Relaxed structures from a DFT study of the hcp Ru(0001) / 4 atomic planes of rock-salt HfN(001) / hcp Ru(0001) junction

They can include metastable forms and reference structures, such as a clean host or a free molecule. Learned potentials proposed many of the starting structures, and made any amorphous part.

The stack (Hf12N12Ru50), relaxed in r2SCAN under constraints:
74
Lattice="4.6311 0 0 -2.3156 6.7699 0 0 0 43" pbc="T T F"
Ru 3.085 0 6.5
Ru 0.769 1.354 6.5
Ru 3.085 2.708 6.5
Ru 0.769 4.062 6.5
Ru -1.546 5.416 6.5
Ru 0.002 0 8.637
Ru 2.318 1.354 8.637
Ru 0.002 2.708 8.637
Ru 2.318 4.062 8.637
Ru 0.002 5.416 8.637
Ru 3.098 0.016 10.78
Ru 0.782 1.333 10.781
Ru 3.084 2.682 10.758
Ru 0.757 4.06 10.765
Ru -1.547 5.439 10.758
Ru 2.329 4.06 12.798
Ru -0.007 2.664 12.879
Ru -0.008 5.455 12.882
Ru 4.618 0.018 13.016
Ru 2.302 1.333 13.014
Ru 0.764 4.056 14.835
Ru 3.072 2.77 14.955
Ru -1.56 5.352 14.96
Ru 0.747 6.688 15.234
Ru 0.747 1.425 15.258
Hf 2.999 1.8 17.449
Hf 0.675 4.061 17.39
Hf -1.632 6.315 17.46
N 0.698 1.802 17.623
N 0.698 6.315 17.633
N 3.015 4.057 17.724
Hf 0.696 1.806 19.84
N 3.011 1.799 19.752
N 0.695 4.058 19.788
N -1.62 6.316 19.769
Hf 3.011 4.058 19.855
Hf 0.694 6.311 19.853
Hf 3.01 1.802 22.095
Hf 0.696 4.054 22.114
Hf -1.621 6.32 22.094
N 0.695 1.802 22.166
N 3.009 4.061 22.2
N 0.696 6.313 22.176
N 3.016 1.805 24.227
N 0.698 4.058 24.333
N -1.618 6.314 24.307
Hf 3 4.061 24.504
Hf 0.683 6.316 24.489
Hf 0.675 1.8 24.561
Ru 0.748 4.403 26.651
Ru -1.57 5.907 26.758
Ru 3.071 0.462 27
Ru 3.071 3.046 26.993
Ru 0.763 1.765 27.117
Ru 2.301 4.484 28.938
Ru -0.014 5.799 28.945
Ru -0.008 0.366 29.074
Ru -0.009 3.156 29.074
Ru 2.328 1.76 29.155
Ru 3.082 0.379 31.195
Ru 0.756 1.76 31.19
Ru 3.083 3.136 31.198
Ru 0.782 4.484 31.171
Ru -1.536 5.802 31.178
Ru 0.001 0.405 33.319
Ru 2.317 1.759 33.319
Ru 0.001 3.113 33.319
Ru 2.317 4.467 33.319
Ru 0.001 5.821 33.319
Ru 3.084 0.405 35.455
Ru 0.768 1.759 35.455
Ru 3.084 3.113 35.455
Ru 0.768 4.467 35.455
Ru -1.547 5.821 35.455

The stack (Hf12N12Ru50), relaxed in r2SCAN under constraints:
74
Lattice="4.6311 0 0 -2.3156 6.7699 0 0 0 43" pbc="T T F"
Ru 3.085 0 6.5
Ru 0.769 1.354 6.5
Ru 3.085 2.708 6.5
Ru 0.769 4.062 6.5
Ru -1.546 5.416 6.5
Ru 0.002 0 8.637
Ru 2.318 1.354 8.637
Ru 0.002 2.708 8.637
Ru 2.318 4.062 8.637
Ru 0.002 5.416 8.637
Ru 0.768 1.377 10.759
Ru 3.097 2.725 10.778
Ru 0.783 4.043 10.784
Ru -1.546 5.391 10.757
Ru 0.758 6.765 10.765
Ru -2.302 6.766 12.799
Ru 2.309 1.391 12.877
Ru -0.008 5.371 12.884
Ru -0.014 2.729 13.005
Ru 2.302 4.043 13.02
Ru 0.765 6.766 14.836
Ru 0.757 1.296 14.947
Ru -1.559 5.484 14.964
Ru 3.059 2.617 15.208
Ru 0.748 4.128 15.303
Hf 2.98 4.454 17.449
Hf 0.65 6.71 17.392
Hf 0.662 2.198 17.46
N 2.996 2.2 17.641
N 0.68 4.456 17.619
N -1.636 6.707 17.727
N 0.676 2.197 19.772
Hf 0.677 4.456 19.84
N 2.992 4.451 19.753
N 0.676 6.71 19.789
Hf 2.991 2.193 19.855
Hf -1.64 6.711 19.857
Hf 0.676 2.202 22.096
Hf 2.991 4.453 22.095
Hf 0.677 6.707 22.115
N 2.992 2.196 22.179
N 0.676 4.454 22.167
N -1.641 6.713 22.201
N 2.998 4.457 24.228
N 0.678 2.195 24.309
N 0.678 6.708 24.335
Hf 2.981 2.197 24.492
Hf -1.649 6.711 24.504
Hf 0.661 4.453 24.56
Ru 3.032 0.264 26.633
Ru 0.712 1.776 26.757
Ru 3.038 3.094 27.007
Ru -1.595 5.678 26.992
Ru 0.729 4.397 27.12
Ru -0.048 0.348 28.936
Ru 2.268 1.663 28.95
Ru -0.041 2.999 29.075
Ru -0.043 5.791 29.071
Ru 2.293 4.396 29.155
Ru 3.064 0.348 31.169
Ru 0.746 1.667 31.177
Ru 3.049 3.014 31.193
Ru 0.722 4.396 31.188
Ru -1.581 5.77 31.198
Ru -0.033 0.333 33.317
Ru 2.283 1.687 33.317
Ru -0.033 3.041 33.317
Ru 2.283 4.395 33.317
Ru -0.033 5.749 33.317
Ru 3.05 0.333 35.454
Ru 0.734 1.687 35.454
Ru 3.05 3.041 35.454
Ru 0.734 4.395 35.454
Ru -1.581 5.749 35.454

The stack (Hf12N12Ru50), relaxed in r2SCAN under constraints:
74
Lattice="4.6311 0 0 -2.3156 6.7699 0 0 0 43" pbc="T T F"
Ru 3.085 0 6.5
Ru 0.769 1.354 6.5
Ru 3.085 2.708 6.5
Ru 0.769 4.062 6.5
Ru -1.546 5.416 6.5
Ru 0.002 0 8.637
Ru 2.318 1.354 8.637
Ru 0.002 2.708 8.637
Ru 2.318 4.062 8.637
Ru 0.002 5.416 8.637
Ru 0.757 1.352 10.765
Ru 3.084 2.731 10.757
Ru 0.783 4.079 10.781
Ru -1.533 5.396 10.78
Ru 0.769 6.743 10.758
Ru 2.329 1.352 12.797
Ru -0.007 2.749 12.878
Ru 2.308 6.726 12.882
Ru 2.302 4.081 13.012
Ru -0.013 5.394 13.015
Ru 0.765 1.356 14.832
Ru 3.072 2.641 14.95
Ru 3.072 0.062 14.957
Ru -1.568 5.498 15.242
Ru 0.747 3.982 15.267
Hf 0.681 1.35 17.389
Hf 3.004 3.611 17.444
Hf 0.689 5.866 17.454
N 0.703 3.61 17.616
N -1.613 5.865 17.627
N 3.021 1.353 17.718
N 3.014 3.613 19.745
N 0.7 1.353 19.776
Hf 0.7 3.605 19.835
Hf -1.616 5.871 19.848
N 0.7 5.865 19.766
Hf 3.015 1.354 19.85
Hf 0.701 1.358 22.102
Hf 3.016 3.61 22.087
Hf 0.699 5.862 22.09
N 3.016 1.35 22.192
N 0.7 3.611 22.161
N -1.615 5.868 22.171
N 3.019 3.611 24.218
N 0.704 1.354 24.321
N 0.704 5.869 24.311
Hf 3.003 1.353 24.494
Hf 0.677 3.613 24.548
Hf -1.629 5.868 24.483
Ru 0.76 0.988 26.671
Ru 0.76 6.243 26.696
Ru 3.087 2.332 26.984
Ru -1.545 4.911 26.983
Ru 0.779 3.617 27.104
Ru 2.316 0.891 28.924
Ru 2.316 6.348 28.924
Ru 0.008 2.222 29.058
Ru 2.343 3.619 29.141
Ru 0.007 5.014 29.057
Ru 0.797 0.892 31.157
Ru 3.099 2.24 31.18
Ru 0.772 3.618 31.173
Ru -1.533 4.997 31.18
Ru 0.797 6.345 31.158
Ru 2.333 0.912 33.301
Ru 0.017 2.266 33.301
Ru 2.333 3.62 33.301
Ru 0.017 4.974 33.301
Ru 2.333 6.328 33.301
Ru 0.784 0.912 35.438
Ru 3.1 2.266 35.438
Ru 0.784 3.62 35.438
Ru -1.531 4.974 35.438
Ru 0.784 6.328 35.438

The stack (Hf12N12Ru48), relaxed in r2SCAN under constraints:
72
Lattice="4.6311 0 0 -2.3156 6.7699 0 0 0 43" pbc="T T F"
Ru 3.085 0 6.5
Ru 0.769 1.354 6.5
Ru 3.085 2.708 6.5
Ru 0.769 4.062 6.5
Ru -1.546 5.416 6.5
Ru 0.002 0 8.637
Ru 2.318 1.354 8.637
Ru 0.002 2.708 8.637
Ru 2.318 4.062 8.637
Ru 0.002 5.416 8.637
Ru 0.759 4.061 10.734
Ru 3.101 0.004 10.768
Ru 0.786 1.348 10.767
Ru 3.081 2.699 10.771
Ru -1.55 5.423 10.769
Ru 2.328 4.065 12.835
Ru 2.356 1.356 12.902
Ru 0 2.775 12.885
Ru -0.004 5.343 12.884
Ru -2.273 6.767 12.901
Ru 0.978 1.713 14.998
Ru -1.097 4.041 15.033
Ru 0.985 6.384 14.993
Hf 3.331 1.795 16.767
Hf 1.064 4.045 16.754
Hf -1.299 6.292 16.766
N 1.048 1.79 17.072
N -1.3 4.042 17.088
N 1.047 6.301 17.066
N 1.038 4.043 19.11
N -1.288 6.303 19.113
Hf 1.03 1.791 19.186
N 3.344 1.787 19.15
Hf -1.282 4.047 19.185
Hf 1.031 6.295 19.181
N 1.038 1.787 21.513
Hf 3.353 1.787 21.48
N -1.281 4.044 21.5
Hf 1.032 4.048 21.451
Hf -1.278 6.299 21.451
N 1.038 6.303 21.498
N 1.038 4.04 23.583
N -1.279 6.306 23.58
N 3.36 1.789 23.674
Hf 1.025 1.788 23.857
Hf -1.32 4.043 23.886
Hf 0.994 6.304 23.889
Ru 3.561 1.801 25.879
Ru 1.242 0.37 26.302
Ru 1.241 3.239 26.295
Ru -1.049 4.522 26.445
Ru 1.267 5.858 26.45
Ru 0.485 1.805 28.328
Ru 2.799 0.485 28.414
Ru 2.799 3.125 28.409
Ru 0.503 4.498 28.506
Ru -1.812 5.879 28.509
Ru 1.268 0.468 30.583
Ru 3.593 1.805 30.552
Ru 1.269 3.14 30.582
Ru -1.057 4.493 30.58
Ru 1.258 5.884 30.579
Ru 2.813 0.451 32.707
Ru 0.497 1.805 32.707
Ru 2.813 3.159 32.707
Ru 0.497 4.513 32.707
Ru -1.818 5.867 32.707
Ru 1.264 0.451 34.843
Ru 3.58 1.805 34.843
Ru 1.264 3.159 34.843
Ru -1.051 4.513 34.843
Ru 1.264 5.867 34.843

The stack (Hf12N12Ru48), relaxed in r2SCAN under constraints:
72
Lattice="4.6311 0 0 -2.3156 6.7699 0 0 0 43" pbc="T T F"
Ru 3.085 0 6.5
Ru 0.769 1.354 6.5
Ru 3.085 2.708 6.5
Ru 0.769 4.062 6.5
Ru -1.546 5.416 6.5
Ru 0.002 0 8.637
Ru 2.318 1.354 8.637
Ru 0.002 2.708 8.637
Ru 2.318 4.062 8.637
Ru 0.002 5.416 8.637
Ru 3.09 0.017 10.763
Ru 0.784 1.352 10.793
Ru 3.09 2.689 10.763
Ru 0.764 4.042 10.765
Ru -1.552 5.433 10.765
Ru 2.325 4.047 12.837
Ru 0.009 5.429 12.839
Ru -0.011 0.033 12.935
Ru -0.01 2.673 12.935
Ru 2.307 1.353 13.018
Ru 0.775 4.07 14.898
Ru -1.542 5.406 14.9
Ru 3.066 2.787 15.047
Ru 0.749 6.687 15.05
Ru 0.754 1.354 15.468
Hf 2.859 1.36 17.491
Hf 0.513 3.614 17.462
Hf -1.802 5.875 17.463
N 0.562 1.36 17.676
N 2.87 3.611 17.766
N 0.554 5.878 17.765
N 2.874 1.361 19.836
N -1.761 5.874 19.849
Hf 0.558 1.361 19.87
N 0.559 3.615 19.851
Hf 2.873 3.62 19.898
Hf 0.553 5.87 19.898
N 0.551 1.361 22.202
Hf 2.868 1.357 22.163
Hf 0.553 3.623 22.169
N 2.865 3.615 22.237
Hf -1.76 5.871 22.165
N 0.559 5.875 22.242
N 2.887 1.359 24.279
N 0.57 3.617 24.286
N -1.777 5.875 24.264
Hf 0.539 1.353 24.584
Hf 2.856 3.625 24.585
Hf 0.587 5.872 24.597
Ru -1.572 5.881 26.32
Ru 2.818 1.432 26.354
Ru 0.511 3.531 26.36
Ru 1.842 0.369 28.47
Ru -0.434 1.789 28.452
Ru 1.885 3.148 28.456
Ru -0.477 4.572 28.47
Ru 1.855 5.85 28.52
Ru 0.293 0.445 30.585
Ru 2.629 1.796 30.589
Ru 0.312 3.14 30.588
Ru 2.608 4.491 30.587
Ru 0.285 5.853 30.622
Ru 1.845 0.438 32.72
Ru -0.471 1.792 32.72
Ru 1.845 3.146 32.72
Ru -0.471 4.5 32.72
Ru 1.845 5.854 32.72
Ru 0.296 0.438 34.857
Ru 2.612 1.792 34.857
Ru 0.296 3.146 34.857
Ru 2.612 4.5 34.857
Ru 0.296 5.854 34.857

The stack (Hf12N12Ru49), relaxed in r2SCAN under constraints:
73
Lattice="4.6311 0 0 -2.3156 6.7699 0 0 0 43" pbc="T T F"
Ru 3.085 0 6.5
Ru 0.769 1.354 6.5
Ru 3.085 2.708 6.5
Ru 0.769 4.062 6.5
Ru -1.546 5.416 6.5
Ru 0.002 0 8.637
Ru 2.318 1.354 8.637
Ru 0.002 2.708 8.637
Ru 2.318 4.062 8.637
Ru 0.002 5.416 8.637
Ru 0.752 1.352 10.745
Ru 3.086 2.732 10.759
Ru 0.773 4.072 10.774
Ru -1.543 5.403 10.774
Ru 0.771 6.743 10.76
Ru 2.263 1.352 12.771
Ru 0.047 0.026 12.869
Ru 0.048 2.678 12.867
Ru 2.311 4.081 13.007
Ru -0.004 5.394 13.01
Ru 3.09 0.17 14.915
Ru 3.091 2.539 14.91
Ru 0.79 3.87 15.139
Ru -1.527 5.597 15.139
Hf 0.692 1.344 16.761
N 3.047 1.341 17.172
Hf 3.023 3.637 17.203
Hf 0.707 5.821 17.202
N 0.733 3.574 17.302
N -1.581 5.884 17.3
N 0.715 1.346 19.32
Hf 3.034 1.344 19.417
N 3.037 3.603 19.443
N 0.722 5.854 19.433
Hf 0.716 3.562 19.469
Hf -1.6 5.898 19.469
Hf 0.721 1.344 21.711
Hf 3.035 3.583 21.72
Hf 0.719 5.882 21.707
N 3.037 1.346 21.754
N 0.72 3.607 21.78
N -1.595 5.855 21.775
N 0.723 1.349 23.825
N 3.04 3.596 23.935
N 0.725 5.857 23.907
Hf 0.709 3.604 24.111
Hf -1.61 5.856 24.099
Hf 3.011 1.345 24.189
Ru 3.115 3.921 26.213
Ru 0.794 5.424 26.387
Ru 0.807 2.555 26.597
Ru -1.509 6.738 26.617
Ru 3.129 1.278 26.731
Ru 0.036 3.993 28.547
Ru 2.351 5.308 28.563
Ru 2.356 2.669 28.685
Ru 0.043 6.645 28.687
Ru 0.064 1.273 28.765
Ru 3.123 1.271 30.8
Ru 0.819 2.645 30.811
Ru 3.15 3.993 30.78
Ru 0.831 5.312 30.792
Ru -1.498 6.658 30.805
Ru 0.053 1.268 32.93
Ru 2.368 2.622 32.93
Ru 0.053 3.976 32.93
Ru 2.368 5.33 32.93
Ru 0.053 6.684 32.93
Ru 3.135 1.268 35.067
Ru 0.82 2.622 35.067
Ru 3.135 3.976 35.067
Ru 0.82 5.33 35.067
Ru -1.496 6.684 35.067

One of the parted halves (Hf12N12Ru25), relaxed in r2SCAN with the first 10 atoms held:
49
Lattice="4.6311 0 0 -2.3156 6.7699 0 0 0 43" pbc="T T F"
Ru 3.085 0 6.5
Ru 0.769 1.354 6.5
Ru 3.085 2.708 6.5
Ru 0.769 4.062 6.5
Ru -1.546 5.416 6.5
Ru 0.002 0 8.637
Ru 2.318 1.354 8.637
Ru 0.002 2.708 8.637
Ru 2.318 4.062 8.637
Ru 0.002 5.416 8.637
Ru 3.097 0.017 10.78
Ru 0.782 1.334 10.782
Ru 3.084 2.681 10.757
Ru 0.756 4.059 10.766
Ru -1.548 5.44 10.758
Ru 2.326 4.059 12.795
Ru -0.012 2.661 12.881
Ru -0.011 5.458 12.876
Ru 4.614 0.021 13.015
Ru 2.299 1.332 13.023
Ru 0.758 4.06 14.83
Ru 3.067 2.771 14.962
Ru -1.564 5.352 14.952
Ru 0.743 6.686 15.247
Ru 0.745 1.426 15.278
Hf 3.026 1.777 17.44
Hf 0.708 4.034 17.377
Hf -1.605 6.294 17.44
N 0.722 1.777 17.648
N 3.045 4.034 17.745
N 0.721 6.296 17.653
N 3.034 1.775 19.763
N 0.718 4.035 19.773
N -1.597 6.296 19.764
Hf 0.718 1.784 19.866
Hf 3.035 4.036 19.871
Hf 0.718 6.285 19.868
N 0.715 1.78 22.105
Hf 3.031 1.779 22.09
Hf 0.716 4.037 22.098
N 3.031 4.034 22.133
Hf -1.6 6.289 22.09
N 0.715 6.291 22.107
Hf 0.716 1.776 24.227
Hf 3.032 4.035 24.245
Hf 0.716 6.294 24.228
N 3.033 1.779 24.425
N 0.716 4.034 24.43
N -1.599 6.291 24.425

One of the parted halves (Ru25), relaxed in r2SCAN with the first 10 atoms held:
25
Lattice="4.6311 0 0 -2.3156 6.7699 0 0 0 43" pbc="T T F"
Ru 0.001 0.405 33.319
Ru 2.317 1.759 33.319
Ru 0.001 3.113 33.319
Ru 2.317 4.467 33.319
Ru 0.001 5.821 33.319
Ru 3.084 0.405 35.455
Ru 0.768 1.759 35.455
Ru 3.084 3.113 35.455
Ru 0.768 4.467 35.455
Ru -1.547 5.821 35.455
Ru 3.08 0.404 26.971
Ru 0.765 1.758 26.971
Ru 3.08 3.112 26.972
Ru 0.765 4.466 26.971
Ru -1.552 5.82 26.971
Ru 0 0.405 29.029
Ru 2.315 1.759 29.029
Ru 0 3.113 29.029
Ru 2.316 4.467 29.029
Ru 0 5.821 29.029
Ru 3.083 0.403 31.182
Ru 0.768 1.757 31.182
Ru 3.083 3.112 31.182
Ru 0.768 4.465 31.182
Ru -1.548 5.82 31.182
